Relaxed structures from a DFT study of these cases:
- tetrakis(dimethylamido)hafnium adsorbed on a full inhibitor layer of pyridine (bound by pyridine → C5H4N* + H*; 3.8 per nm²) on bare C54-TiSi2(001)
- the reaction Hf(NMe2)4 → C8H23HfN4* + H* (by C-H scission; Hf(NMe2)4 = tetrakis(dimethylamido)hafnium) at a full inhibitor layer of pyridine (bound by pyridine → C5H4N* + H*; 3.8 per nm²) on bare C54-TiSi2(001)
- the reaction Hf(NMe2)4 → Hf(NMe2)3* + NMe2* (Hf(NMe2)4 = tetrakis(dimethylamido)hafnium) at a full inhibitor layer of pyridine (bound by pyridine → C5H4N* + H*; 3.8 per nm²) on bare C54-TiSi2(001)
- the reaction [C5H4N]* + Hf(NMe2)4 → NMe2* + [C5H4N]Hf(NMe2)3* (Hf(NMe2)4 = tetrakis(dimethylamido)hafnium) at a full inhibitor layer of pyridine (bound by pyridine → C5H4N* + H*; 3.8 per nm²) on bare C54-TiSi2(001)
- tetrakis(dimethylamido)hafnium adsorbed on a full inhibitor layer of pyridine (bound by pyridine → C5H4N* + H*; 3.8 per nm²), less one molecule per cell, on bare C54-TiSi2(001)
- the reaction Hf(NMe2)4 → C8H23HfN4* + H* (by C-H scission; Hf(NMe2)4 = tetrakis(dimethylamido)hafnium) at a full inhibitor layer of pyridine (bound by pyridine → C5H4N* + H*; 3.8 per nm²), less one molecule per cell, on bare C54-TiSi2(001)
- the reaction Hf(NMe2)4 → Hf(NMe2)3* + NMe2* (Hf(NMe2)4 = tetrakis(dimethylamido)hafnium) at a full inhibitor layer of pyridine (bound by pyridine → C5H4N* + H*; 3.8 per nm²), less one molecule per cell, on bare C54-TiSi2(001)

They can include metastable forms and reference structures, such as a clean host or a free molecule. Learned potentials proposed many of the starting structures, and made any amorphous part.

A slab (C38H54HfN10Si64Ti32), relaxed in r2SCAN+rVV10 with the first 48 atoms held:
199
Lattice="12.5473 0 0 -1.763 12.492 0 0 0 30" pbc="T T F"
Si 4.962 0.254 6
Ti 2.242 0.781 6
Si 12.07 1.307 6
Si 9.447 1.816 6
Ti 6.727 2.342 6
Si 4.008 2.869 6
Si 1.384 3.377 6
Ti 11.212 3.904 6
Si 8.493 4.43 6
Si 5.869 4.939 6
Ti 3.15 5.465 6
Si 0.43 5.992 6
Si 10.354 6.5 6
Ti 7.634 7.027 6
Si 4.915 7.553 6
Si 2.292 8.062 6
Ti -0.428 8.588 6
Si 9.4 9.115 6
Si 6.776 9.623 6
Ti 4.057 10.15 6
Si 1.338 10.676 6
Si -1.286 11.184 6
Ti 8.542 11.711 6
Si 5.822 12.238 6
Ti 0 0 8.127
Si 9.828 0.527 8.127
Si 7.204 1.035 8.127
Ti 4.485 1.562 8.127
Si 1.765 2.088 8.127
Si 11.689 2.596 8.127
Ti 8.97 3.123 8.127
Si 6.25 3.65 8.127
Si 3.627 4.158 8.127
Ti 0.907 4.684 8.127
Si 10.735 5.211 8.127
Si 8.112 5.719 8.127
Ti 5.392 6.246 8.127
Si 2.673 6.773 8.127
Si 0.049 7.281 8.127
Ti 9.877 7.808 8.127
Si 7.158 8.334 8.127
Si 4.534 8.842 8.127
Ti 1.815 9.369 8.127
Si -0.905 9.896 8.127
Si 9.019 10.404 8.127
Ti 6.299 10.931 8.127
Si 3.58 11.457 8.127
Si 0.956 11.965 8.127
Si 3.555 0.515 10.232
Si 5.393 2.568 10.245
Si 4.498 5.217 10.229
Si 1.817 5.736 10.23
Ti -0.858 6.18 10.245
Si 9.113 6.666 10.177
Si 6.159 7.377 10.232
Si 0.861 8.332 10.221
Ti 6.265 0.03 10.346
Si 0.941 1.008 10.274
Si 8.048 2.068 10.261
Ti 2.686 3.138 10.298
Si -0.023 3.625 10.296
Si 9.901 4.096 10.275
Si 10.775 8.817 10.339
Ti 8.119 9.323 10.273
Si 5.389 9.915 10.308
Si 2.742 10.441 10.28
Ti 0.036 10.914 10.267
Si 9.886 11.434 10.256
Si 7.201 11.937 10.302
Ti 10.764 1.544 10.4
Ti 7.173 4.705 10.368
Ti 3.547 7.859 10.359
Si 7.801 7.29 11.936
Si 3.286 1.746 12.228
Ti 4.968 3.891 12.314
Si 4.031 6.324 12.306
Si 11.436 7.49 12.296
Si 0.506 9.552 12.347
Si 7.839 10.719 12.337
Si 11.48 0.183 12.439
Si 7.79 3.233 12.357
Si -0.293 4.856 12.396
Ti 9.409 5.407 12.385
Ti 1.395 7.023 12.365
Si 4.854 11.093 12.409
Si -0.334 12.229 12.38
Ti 8.61 0.739 12.46
Ti 0.564 2.289 12.489
Si 2.298 4.58 12.473
Ti 10.448 10.187 12.452
Ti 2.23 11.747 12.483
Si 5.935 1.513 12.576
Si 10.453 3.053 12.599
Ti 5.794 8.599 12.579
Si 3.043 9.244 12.597
Si 6.845 5.418 13.187
H 4.662 7.245 13.399
H 6.861 9.968 13.367
H -0.564 10.01 13.536
H 5.751 11.927 13.472
H 11.982 1.179 13.632
H 0.672 11.758 13.585
C 10.355 7.532 13.829
H 6.019 4.156 13.871
N 9.87 8.807 14.049
C 2.431 3.865 14.211
C 5.614 0.967 14.372
N 9.375 1.296 14.408
C 10.2 2.399 14.375
N 1.568 2.804 14.378
N 1.949 7.495 14.385
C 2.803 8.573 14.381
N 2.91 12.467 14.455
N 6.36 7.831 14.588
H 10.661 5.565 14.653
C 6.533 6.483 14.742
C 10.237 6.551 14.829
H 3.884 5.163 15.099
C 9.314 9.087 15.234
C 3.238 4.306 15.259
H -1.335 11.58 15.277
H 6.882 2.316 15.436
H 8.941 10.101 15.351
C 6.137 1.534 15.534
H 11.394 3.765 15.509
H 0.912 6.083 15.473
C 1.579 6.936 15.55
H 6.126 9.667 15.493
C 9.138 0.692 15.594
C 1.539 2.189 15.575
C 10.719 2.917 15.562
C 3.253 9.091 15.591
H -0.376 9.623 15.636
H 3.897 9.959 15.574
H 6.748 12.3 15.553
H 0.853 1.356 15.666
C 6.2 8.599 15.678
H 1.686 11.333 15.662
C 2.464 12.087 15.666
C 6.441 5.918 16.017
H 6.555 4.842 16.114
C 9.676 6.866 16.057
C 9.236 8.17 16.27
C 10.878 11.638 16.312
C 3.206 3.657 16.484
C 2.34 2.574 16.634
H 10.186 12.418 16.611
C -0.364 9.699 16.728
C 4.718 0.12 16.845
C 5.705 1.108 16.78
C 9.616 1.18 16.792
C 10.411 2.334 16.783
H 9.588 6.112 16.832
C 2.021 7.406 16.772
C 2.864 8.518 16.794
C 6.086 8.086 16.954
C 6.191 6.708 17.13
H -0.646 8.723 17.132
H 0.656 9.92 17.051
H 8.805 8.47 17.212
N -1.289 10.732 17.199
H 3.845 3.98 17.299
H 2.299 2.019 17.561
H 9.363 0.67 17.715
H 6.112 1.547 17.685
H 10.789 2.758 17.707
H 1.7 6.913 17.682
H 3.22 8.927 17.735
H 5.899 8.758 17.781
H 2.557 12.262 17.792
H 6.091 6.263 18.115
H 0.145 1.751 18.601
H 8.165 10.475 18.785
H 1.388 0.544 18.904
H 7.783 8.767 19.011
Hf 10.928 10.752 19.315
C 0.532 1.064 19.363
H -0.064 8.382 19.42
H 1.602 8.961 19.484
C 8.201 9.65 19.511
N 12.077 0.104 19.794
H 10.446 1.442 19.756
C 0.639 8.981 20.013
N 9.556 9.415 19.968
H 0.928 1.657 20.201
N 0.149 10.336 20.193
H 9.354 7.337 20.284
H 7.527 9.911 20.341
C 10.933 0.717 20.422
H 2.044 11.215 20.506
H 8.435 12.449 20.694
C 9.646 8.253 20.821
H 0.771 8.468 20.976
C 1.054 11.142 20.979
H 0.661 12.153 21.102
H 10.665 8.122 21.188
H 11.219 1.254 21.337
H 8.983 8.342 21.694
H 1.203 10.716 21.982

A slab (C38H54HfN10Si64Ti32), relaxed in r2SCAN+rVV10 with the first 48 atoms held:
199
Lattice="12.5473 0 0 -1.763 12.492 0 0 0 30" pbc="T T F"
Si 4.962 0.254 6
Ti 2.242 0.781 6
Si 12.07 1.307 6
Si 9.447 1.816 6
Ti 6.727 2.342 6
Si 4.008 2.869 6
Si 1.384 3.377 6
Ti 11.212 3.904 6
Si 8.493 4.43 6
Si 5.869 4.939 6
Ti 3.15 5.465 6
Si 0.43 5.992 6
Si 10.354 6.5 6
Ti 7.634 7.027 6
Si 4.915 7.553 6
Si 2.292 8.062 6
Ti -0.428 8.588 6
Si 9.4 9.115 6
Si 6.776 9.623 6
Ti 4.057 10.15 6
Si 1.338 10.676 6
Si -1.286 11.184 6
Ti 8.542 11.711 6
Si 5.822 12.238 6
Ti 0 0 8.127
Si 9.828 0.527 8.127
Si 7.204 1.035 8.127
Ti 4.485 1.562 8.127
Si 1.765 2.088 8.127
Si 11.689 2.596 8.127
Ti 8.97 3.123 8.127
Si 6.25 3.65 8.127
Si 3.627 4.158 8.127
Ti 0.907 4.684 8.127
Si 10.735 5.211 8.127
Si 8.112 5.719 8.127
Ti 5.392 6.246 8.127
Si 2.673 6.773 8.127
Si 0.049 7.281 8.127
Ti 9.877 7.808 8.127
Si 7.158 8.334 8.127
Si 4.534 8.842 8.127
Ti 1.815 9.369 8.127
Si -0.905 9.896 8.127
Si 9.019 10.404 8.127
Ti 6.299 10.931 8.127
Si 3.58 11.457 8.127
Si 0.956 11.965 8.127
Si 3.563 0.519 10.235
Si 5.398 2.568 10.231
Si 4.495 5.217 10.222
Si 1.815 5.726 10.228
Ti -0.863 6.188 10.24
Si 9.114 6.682 10.187
Si 6.149 7.383 10.231
Si 0.832 8.335 10.214
Ti 6.273 0.026 10.337
Si 0.928 1.005 10.256
Si 8.057 2.061 10.254
Ti 2.688 3.139 10.295
Si -0.019 3.623 10.276
Si 9.897 4.101 10.264
Ti 8.106 9.326 10.283
Si 5.383 9.913 10.311
Si 2.746 10.451 10.284
Ti 0.042 10.919 10.272
Si 9.894 11.393 10.298
Si 7.229 11.916 10.307
Ti 10.769 1.537 10.383
Ti 7.17 4.706 10.354
Ti 3.534 7.861 10.359
Si 10.749 8.893 10.435
Si 7.777 7.28 11.94
Si 3.293 1.754 12.23
Si 7.798 3.242 12.34
Ti 4.963 3.882 12.292
Si 4.01 6.302 12.301
Ti 1.388 7.017 12.344
Si 11.446 7.5 12.308
Si -0.26 12.299 12.347
Si 11.483 0.21 12.402
Si -0.285 4.842 12.356
Ti 9.397 5.4 12.382
Si 0.522 9.561 12.369
Si 7.802 10.685 12.368
Si 4.866 11.099 12.412
Ti 8.62 0.731 12.457
Si 5.974 1.523 12.523
Ti 0.555 2.283 12.464
Si 2.284 4.558 12.499
Ti 2.26 11.768 12.505
Si 10.454 3.047 12.564
Ti 5.768 8.589 12.59
Si 3.022 9.239 12.605
Ti 10.442 10.276 12.801
Si 6.821 5.404 13.168
H 4.619 7.244 13.38
H 6.808 9.935 13.4
H 5.751 11.941 13.475
H 11.975 1.207 13.591
H -0.425 9.871 13.611
H 0.721 11.778 13.581
H 6.01 4.12 13.831
C 10.359 7.405 13.82
N 9.793 8.626 14.118
C 2.356 3.83 14.248
C 5.69 1.041 14.33
C 10.208 2.411 14.348
N 9.39 1.311 14.399
N 1.481 2.779 14.387
N 1.918 7.48 14.382
C 2.748 8.572 14.392
N 4.752 0.06 14.485
H 10.724 5.385 14.463
N 6.243 7.768 14.615
C 10.21 6.316 14.688
C 6.42 6.42 14.732
H -1.067 11.962 14.838
C 10.633 11.28 14.998
H 9.738 11.897 15.143
H 3.782 5.113 15.195
H 7.003 2.439 15.268
C 3.11 4.273 15.333
C 9.096 8.732 15.254
C 6.258 1.67 15.438
H 8.621 9.692 15.419
C 10.742 2.94 15.523
H 11.425 3.78 15.459
H 0.858 6.074 15.454
C 1.504 6.942 15.54
C 9.155 0.725 15.591
C 1.358 2.189 15.591
H -0.631 8.802 15.602
C 3.114 9.14 15.608
H 5.924 9.566 15.571
H 3.739 10.023 15.601
H 6.766 12.33 15.566
H 0.652 1.369 15.654
C 5.995 8.492 15.719
C 2.591 12.241 15.732
H 0.378 10.24 15.804
H 1.811 11.495 15.806
C 9.489 6.451 15.866
H 6.353 4.725 16.035
C 6.241 5.803 15.972
C 8.947 7.689 16.161
C -0.497 9.712 16.202
N 10.876 10.557 16.232
H 9.356 5.604 16.529
C 2.979 3.66 16.57
C 5.876 1.309 16.717
C 10.454 2.362 16.748
C 2.082 2.6 16.697
C 9.651 1.221 16.777
C 1.858 7.465 16.771
C 2.659 8.603 16.804
C 4.894 0.329 16.864
C 5.803 7.928 16.966
C 5.905 6.545 17.093
H 8.39 7.845 17.072
H -0.211 9.383 17.221
H 3.561 3.999 17.419
H 6.322 1.783 17.585
H 1.939 2.09 17.641
H 7.582 9.924 17.614
H 9.437 0.71 17.702
H 10.87 2.768 17.665
H 1.49 7.001 17.678
H -0.998 7.392 17.708
H 0.366 12.132 17.686
H 4.541 0.03 17.841
H 5.568 8.559 17.811
H 2.924 9.063 17.751
H 5.745 6.064 18.052
H 6.642 11.342 18.086
Hf 10.352 10.387 18.189
C 7.394 10.617 18.443
H 10.379 6.415 18.595
C 11.039 7.295 18.667
C 0.446 11.951 18.76
N 8.62 11.248 18.87
H 1.334 11.317 18.934
N 10.295 8.487 18.997
H 2.41 0.425 19.251
H 6.921 10.034 19.252
N -0.751 11.331 19.263
H -0.754 7.06 19.437
H 9.446 0.438 19.761
C 8.413 12.135 19.988
H 8.786 7.442 20.055
C 9.511 8.262 20.195
H 11.114 0.123 20.271
H 8.947 9.156 20.474
C -0.676 11.103 20.691
H 8.02 11.601 20.87
H 0.188 10.476 20.964
H 10.142 7.983 21.055
H 10.972 10.599 21.057
H -0.581 12.05 21.245

A slab (C30H30N6Si64Ti32), relaxed in r2SCAN+rVV10 with the first 48 atoms held:
162
Lattice="12.5473 0 0 -1.763 12.492 0 0 0 25" pbc="T T F"
Si 4.962 0.254 6
Ti 2.242 0.781 6
Si 12.07 1.307 6
Si 9.447 1.816 6
Ti 6.727 2.342 6
Si 4.008 2.869 6
Si 1.384 3.377 6
Ti 11.212 3.904 6
Si 8.493 4.43 6
Si 5.869 4.939 6
Ti 3.15 5.465 6
Si 0.43 5.992 6
Si 10.354 6.5 6
Ti 7.634 7.027 6
Si 4.915 7.553 6
Si 2.292 8.062 6
Ti -0.428 8.588 6
Si 9.4 9.115 6
Si 6.776 9.623 6
Ti 4.057 10.15 6
Si 1.338 10.676 6
Si -1.286 11.184 6
Ti 8.542 11.711 6
Si 5.822 12.238 6
Ti 0 0 8.127
Si 9.828 0.527 8.127
Si 7.204 1.035 8.127
Ti 4.485 1.562 8.127
Si 1.765 2.088 8.127
Si 11.689 2.596 8.127
Ti 8.97 3.123 8.127
Si 6.25 3.65 8.127
Si 3.627 4.158 8.127
Ti 0.907 4.684 8.127
Si 10.735 5.211 8.127
Si 8.112 5.719 8.127
Ti 5.392 6.246 8.127
Si 2.673 6.773 8.127
Si 0.049 7.281 8.127
Ti 9.877 7.808 8.127
Si 7.158 8.334 8.127
Si 4.534 8.842 8.127
Ti 1.815 9.369 8.127
Si -0.905 9.896 8.127
Si 9.019 10.404 8.127
Ti 6.299 10.931 8.127
Si 3.58 11.457 8.127
Si 0.956 11.965 8.127
Si 3.555 0.515 10.235
Si 0.922 1.025 10.248
Si 5.393 2.566 10.243
Si 4.493 5.219 10.234
Si 1.819 5.731 10.238
Ti -0.856 6.181 10.247
Si 9.116 6.663 10.178
Si 6.158 7.374 10.237
Si 0.858 8.336 10.224
Ti 6.268 0.027 10.346
Si 8.045 2.071 10.261
Ti 2.68 3.143 10.311
Si -0.023 3.634 10.284
Si 9.896 4.107 10.273
Si 10.774 8.818 10.344
Ti 8.124 9.316 10.271
Si 5.389 9.908 10.307
Si 2.739 10.437 10.286
Ti 0.026 10.925 10.296
Si 9.891 11.43 10.251
Si 7.197 11.925 10.293
Ti 10.761 1.548 10.372
Ti 7.173 4.701 10.378
Ti 3.547 7.856 10.367
Si 7.8 7.277 11.933
Si 3.32 1.745 12.23
Si 11.437 0.137 12.326
Ti 4.969 3.887 12.31
Si 4.031 6.314 12.326
Si 11.415 7.491 12.3
Si 7.857 10.702 12.329
Ti 8.603 0.727 12.435
Ti 0.586 2.302 12.431
Si 7.799 3.223 12.373
Si -0.299 4.844 12.389
Ti 9.409 5.396 12.391
Ti 1.383 7.025 12.365
Si 0.531 9.56 12.364
Si 4.864 11.094 12.407
Si -0.286 12.336 12.393
Si 2.286 4.579 12.525
Ti 10.482 10.188 12.462
Ti 2.237 11.745 12.498
Si 5.947 1.509 12.579
Si 10.477 3.03 12.578
Ti 5.809 8.602 12.59
Si 3.054 9.232 12.603
Si 6.839 5.408 13.192
H 4.672 7.239 13.41
H 6.877 9.983 13.374
H -0.518 9.979 13.55
H 5.756 11.922 13.47
H 0.668 11.793 13.605
H 6.002 4.157 13.879
C 10.346 7.552 13.851
N 9.969 8.854 14.106
C 10.308 2.315 14.33
N 1.502 2.718 14.344
C 2.344 3.806 14.259
C 5.646 0.953 14.376
N 9.463 1.226 14.369
N 1.913 7.522 14.395
C 2.803 8.566 14.393
N 2.936 12.463 14.472
H 10.488 5.542 14.633
N 6.407 7.835 14.598
C 6.549 6.484 14.747
C 10.163 6.566 14.833
H 3.729 5.077 15.283
C 9.542 9.177 15.336
H 6.953 2.283 15.417
C 3.083 4.21 15.37
C 9.266 0.595 15.545
H 0.783 1.16 15.5
C 6.198 1.512 15.528
C 1.436 2.026 15.499
C 10.884 2.792 15.508
H 11.548 3.649 15.45
H 0.767 6.196 15.479
H 6.248 9.676 15.509
H 9.295 10.225 15.493
H 6.844 12.225 15.512
C 1.465 7.023 15.558
C 3.251 9.085 15.603
H 3.944 9.916 15.587
C 6.303 8.608 15.692
H 1.722 11.334 15.703
C 2.506 12.083 15.69
C 6.47 5.92 16.023
H 6.55 4.841 16.117
C 9.687 6.908 16.088
C 9.418 8.25 16.356
C 2.148 2.393 16.624
C 2.982 3.512 16.567
C 9.836 1.019 16.729
C 10.652 2.156 16.718
C 5.78 1.09 16.779
H 9.548 6.149 16.849
C 1.861 7.529 16.782
C 2.773 8.583 16.805
C 4.785 0.113 16.86
C 6.23 8.098 16.974
C 6.288 6.717 17.143
H 9.084 8.573 17.333
H 3.553 3.823 17.435
H 2.057 1.803 17.526
H 9.633 0.475 17.643
H 11.108 2.52 17.631
H 6.206 1.522 17.679
H 1.46 7.104 17.693
H 3.101 9.008 17.747
H 6.118 8.772 17.814
H 2.638 12.262 17.813
H 6.211 6.276 18.13

A slab (C33H49HfN9Si64Ti32), relaxed in r2SCAN+rVV10 with the first 48 atoms held:
188
Lattice="12.5473 0 0 -1.763 12.492 0 0 0 30" pbc="T T F"
Si 4.962 0.254 6
Ti 2.242 0.781 6
Si 12.07 1.307 6
Si 9.447 1.816 6
Ti 6.727 2.342 6
Si 4.008 2.869 6
Si 1.384 3.377 6
Ti 11.212 3.904 6
Si 8.493 4.43 6
Si 5.869 4.939 6
Ti 3.15 5.465 6
Si 0.43 5.992 6
Si 10.354 6.5 6
Ti 7.634 7.027 6
Si 4.915 7.553 6
Si 2.292 8.062 6
Ti -0.428 8.588 6
Si 9.4 9.115 6
Si 6.776 9.623 6
Ti 4.057 10.15 6
Si 1.338 10.676 6
Si -1.286 11.184 6
Ti 8.542 11.711 6
Si 5.822 12.238 6
Ti 0 0 8.127
Si 9.828 0.527 8.127
Si 7.204 1.035 8.127
Ti 4.485 1.562 8.127
Si 1.765 2.088 8.127
Si 11.689 2.596 8.127
Ti 8.97 3.123 8.127
Si 6.25 3.65 8.127
Si 3.627 4.158 8.127
Ti 0.907 4.684 8.127
Si 10.735 5.211 8.127
Si 8.112 5.719 8.127
Ti 5.392 6.246 8.127
Si 2.673 6.773 8.127
Si 0.049 7.281 8.127
Ti 9.877 7.808 8.127
Si 7.158 8.334 8.127
Si 4.534 8.842 8.127
Ti 1.815 9.369 8.127
Si -0.905 9.896 8.127
Si 9.019 10.404 8.127
Ti 6.299 10.931 8.127
Si 3.58 11.457 8.127
Si 0.956 11.965 8.127
Si 3.547 0.52 10.227
Si 5.407 2.583 10.239
Si 4.493 5.211 10.242
Si 9.093 6.682 10.207
Si 6.171 7.335 10.203
Si 0.863 8.347 10.244
Si 5.347 9.941 10.232
Ti 6.253 0.038 10.332
Si 0.907 1.023 10.253
Si 8.054 2.062 10.262
Ti 2.691 3.153 10.32
Si -0.017 3.647 10.283
Si 9.898 4.119 10.264
Ti 7.196 4.686 10.338
Si 1.823 5.748 10.253
Ti -0.859 6.196 10.253
Ti 8.103 9.316 10.294
Si 2.707 10.456 10.283
Ti 0.014 10.927 10.302
Si 9.87 11.43 10.267
Si 7.226 11.932 10.272
Ti 10.765 1.548 10.371
Ti 3.562 7.852 10.377
Si 10.772 8.809 10.373
Si 7.693 7.192 12.003
Si 3.27 1.722 12.23
Si 11.391 0.12 12.335
Ti 4.928 3.863 12.314
Si 11.482 7.498 12.341
Ti 0.573 2.317 12.426
Si 7.754 3.167 12.382
Si -0.256 4.865 12.38
Ti 9.423 5.383 12.405
Si 4.163 6.353 12.361
Ti 1.442 7.062 12.406
Ti 5.753 8.675 12.358
Si 0.492 9.571 12.396
Si 7.645 10.61 12.37
Si 4.95 11.145 12.373
Si -0.328 12.328 12.405
Ti 8.586 0.691 12.459
Si 2.323 4.631 12.542
Ti 10.388 10.167 12.49
Ti 2.206 11.735 12.489
Si 5.899 1.476 12.566
Si 10.475 3.024 12.555
Si 3.104 9.307 12.571
Si 6.887 5.214 13.07
H 4.961 7.236 13.453
H 6.922 9.687 13.545
H 5.694 11.986 13.547
H -0.604 9.984 13.566
H 0.631 11.802 13.619
C 10.316 7.469 13.804
N 9.745 8.715 14.02
C 10.292 2.354 14.324
N 1.505 2.757 14.325
C 2.392 3.811 14.253
C 2.999 8.613 14.35
C 5.591 0.937 14.365
N 9.416 1.293 14.389
N 2.079 7.599 14.42
N 2.942 12.39 14.455
H 10.598 5.473 14.576
C 10.049 6.408 14.685
C 8.906 8.852 15.054
H 8.503 9.846 15.205
H 3.886 4.958 15.271
H 6.777 2.369 15.422
H 11.566 3.683 15.414
C 3.194 4.126 15.351
H 4.421 9.805 15.414
H 10.67 11.122 15.406
H 0.719 1.219 15.455
C 6.093 1.532 15.523
C 1.425 2.041 15.462
C 10.86 2.862 15.494
C 3.681 9.016 15.498
C 9.143 0.748 15.59
H 1.056 6.246 15.597
C 1.798 7.039 15.61
H 6.684 12.409 15.576
C 9.123 6.558 15.71
H 1.851 11.131 15.671
C 2.568 11.944 15.667
H -0.82 8.879 15.821
C 8.544 7.807 15.897
H 8.875 5.719 16.35
C 3.097 3.386 16.523
C 10.893 11.324 16.469
H -0.646 11.771 16.49
C 2.19 2.326 16.577
C 10.558 2.306 16.727
H 7.841 7.991 16.697
C 3.392 8.433 16.723
C 5.719 1.055 16.769
C 9.681 1.219 16.772
C 2.419 7.432 16.78
H 6.467 9.66 16.8
H 10.182 12.081 16.818
C 3.059 12.479 16.842
C -0.705 9.171 16.874
H 7.6 11.011 16.933
H 0.311 9.583 16.98
N 10.838 10.131 17.285
H 3.723 3.622 17.376
H 2.087 1.712 17.463
H -0.755 8.263 17.482
C 6.917 10.379 17.506
H 11.001 2.699 17.636
H 3.907 8.755 17.622
H 9.421 0.742 17.709
H 6.107 1.512 17.673
H 2.15 6.956 17.715
H 2.729 12.075 17.792
H 6.098 11.022 17.869
H 9.734 7.342 18.567
N 7.622 9.729 18.586
H 6.351 8.034 18.668
Hf 9.622 10.047 18.925
H 0.12 1.078 19.256
C 6.759 8.828 19.317
H -0.761 12.032 19.259
H 11.117 6.773 19.509
C 10.142 7.278 19.587
C 0.23 0.115 19.78
H 5.895 9.357 19.75
N 9.763 11.874 19.813
H 10.341 1.125 19.997
H 7.302 8.349 20.134
H 9.47 6.621 20.159
N 10.254 8.595 20.183
H 7.77 12.094 20.422
C 10.483 0.139 20.469
H 0.601 0.335 20.792
H 10.717 0.324 21.528
C 10.781 8.557 21.525
H -0.76 8.111 21.555
H 10.845 9.566 21.935
H 10.144 7.959 22.194

A slab (C33H49HfN9Si64Ti32), relaxed in r2SCAN+rVV10 with the first 48 atoms held:
188
Lattice="12.5473 0 0 -1.763 12.492 0 0 0 30" pbc="T T F"
Si 4.962 0.254 6
Ti 2.242 0.781 6
Si 12.07 1.307 6
Si 9.447 1.816 6
Ti 6.727 2.342 6
Si 4.008 2.869 6
Si 1.384 3.377 6
Ti 11.212 3.904 6
Si 8.493 4.43 6
Si 5.869 4.939 6
Ti 3.15 5.465 6
Si 0.43 5.992 6
Si 10.354 6.5 6
Ti 7.634 7.027 6
Si 4.915 7.553 6
Si 2.292 8.062 6
Ti -0.428 8.588 6
Si 9.4 9.115 6
Si 6.776 9.623 6
Ti 4.057 10.15 6
Si 1.338 10.676 6
Si -1.286 11.184 6
Ti 8.542 11.711 6
Si 5.822 12.238 6
Ti 0 0 8.127
Si 9.828 0.527 8.127
Si 7.204 1.035 8.127
Ti 4.485 1.562 8.127
Si 1.765 2.088 8.127
Si 11.689 2.596 8.127
Ti 8.97 3.123 8.127
Si 6.25 3.65 8.127
Si 3.627 4.158 8.127
Ti 0.907 4.684 8.127
Si 10.735 5.211 8.127
Si 8.112 5.719 8.127
Ti 5.392 6.246 8.127
Si 2.673 6.773 8.127
Si 0.049 7.281 8.127
Ti 9.877 7.808 8.127
Si 7.158 8.334 8.127
Si 4.534 8.842 8.127
Ti 1.815 9.369 8.127
Si -0.905 9.896 8.127
Si 9.019 10.404 8.127
Ti 6.299 10.931 8.127
Si 3.58 11.457 8.127
Si 0.956 11.965 8.127
Si 8.034 2.069 10.246
Ti -0.86 6.2 10.247
Si 9.105 6.672 10.195
Si 6.176 7.324 10.202
Si 0.866 8.333 10.249
Si 5.364 9.919 10.206
Ti 6.245 0.033 10.319
Si 3.511 0.555 10.261
Si 0.903 1.048 10.286
Si 5.406 2.612 10.252
Si -0.012 3.632 10.306
Si 9.909 4.116 10.267
Ti 7.199 4.703 10.327
Si 4.488 5.201 10.267
Si 1.853 5.709 10.266
Ti 3.571 7.851 10.332
Ti 8.112 9.304 10.273
Si 2.709 10.445 10.266
Ti 0.019 10.936 10.304
Si 9.883 11.42 10.257
Si 7.23 11.911 10.262
Ti 10.744 1.554 10.401
Ti 2.707 3.127 10.368
Si 10.791 8.81 10.365
Si 7.73 7.215 11.987
Si 11.356 0.078 12.32
Si 7.715 3.187 12.347
Si 4.147 6.435 12.308
Si 11.476 7.5 12.337
Ti 5.797 8.683 12.334
Si 7.713 10.594 12.343
Si 4.948 11.095 12.31
Ti 8.556 0.649 12.412
Ti 4.943 3.881 12.416
Si -0.293 4.916 12.368
Ti 9.447 5.393 12.387
Ti 1.442 7.045 12.426
Si 0.538 9.582 12.393
Si -0.295 12.331 12.416
Si 5.855 1.44 12.499
Si 3.182 1.756 12.474
Si 2.286 4.559 12.536
Si 3.123 9.237 12.55
Ti 10.448 10.188 12.48
Ti 2.244 11.723 12.45
Ti 0.428 2.315 12.587
Si 10.23 2.946 12.653
Si 6.923 5.258 13.078
H 5.015 7.262 13.393
H 5.75 11.908 13.449
H 6.984 9.709 13.533
H -0.56 9.986 13.566
H 0.741 11.697 13.607
C 10.33 7.539 13.826
C 3.241 3.996 14.033
N 9.835 8.814 14.041
N 3.199 2.583 14.224
C 5.781 0.798 14.29
C 2.991 8.515 14.33
N 9.407 0.938 14.382
C 9.859 2.226 14.421
N 1.943 7.641 14.446
N 3.179 12.202 14.358
N 0.289 2.362 14.57
H 10.525 5.547 14.607
H 0.1 4.449 14.825
C 10.05 6.52 14.751
H 0.327 0.279 14.933
H 3.905 5.809 15.022
C 9.105 9.044 15.142
C 3.719 4.751 15.165
H 4.65 9.427 15.33
H 8.775 10.068 15.283
H 3.359 0.958 15.42
C 6.366 1.307 15.445
C 3.399 2.037 15.395
H 6.992 2.19 15.367
C 0.35 3.55 15.392
C 3.778 8.792 15.449
H 7.094 11.715 15.382
C 9.207 0.243 15.513
C 0.322 1.234 15.46
H 2.257 10.799 15.554
C 2.955 11.625 15.555
C 9.874 2.878 15.658
H 10.101 3.934 15.701
H 0.719 6.524 15.676
C 1.575 7.191 15.656
H 1.366 3.702 15.791
C 9.242 6.762 15.852
H 1.252 1.259 16.072
C 8.771 8.057 16.056
H 12.037 1.247 16.177
H -0.323 3.468 16.256
C 3.943 4.19 16.382
H 8.984 5.96 16.535
C 3.65 2.772 16.616
H 0.329 11.845 16.603
C 6.145 0.694 16.671
C 3.404 8.321 16.7
C 3.544 12.068 16.723
C 9.37 0.806 16.763
C 9.636 2.173 16.83
C 2.254 7.541 16.81
H 8.155 8.307 16.91
H 4.43 2.255 17.208
H 4.335 4.792 17.196
H -1.007 11.108 17.493
H 6.609 1.082 17.57
H 3.985 8.572 17.58
C -0.005 11.551 17.599
H 9.219 0.209 17.653
H 3.328 11.554 17.652
H 9.674 2.675 17.789
H 0.092 5.165 17.846
H 1.906 7.184 17.77
H 1.83 4.868 17.886
H 0.668 10.754 17.951
Hf 2.19 2.158 18.296
N 1.748 0.184 18.511
C 0.905 4.761 18.469
N 0.678 3.378 18.825
H 11.155 3.61 19.134
H 4.602 0.861 19.284
H 0.996 5.405 19.358
C 12.045 3.198 19.631
H 11.864 2.138 19.818
C -0.409 12.26 19.846
N 3.436 2.515 19.856
H -1.428 11.843 19.853
C 4.584 1.651 20.04
H 5.531 2.208 19.962
H 0.265 11.488 20.245
H 1.375 0.614 20.54
H -0.413 3.71 20.602
H 2.467 4.134 20.763
C 3.354 3.515 20.896
H 4.236 4.174 20.895
H 4.569 1.163 21.026
H 3.301 3.054 21.894
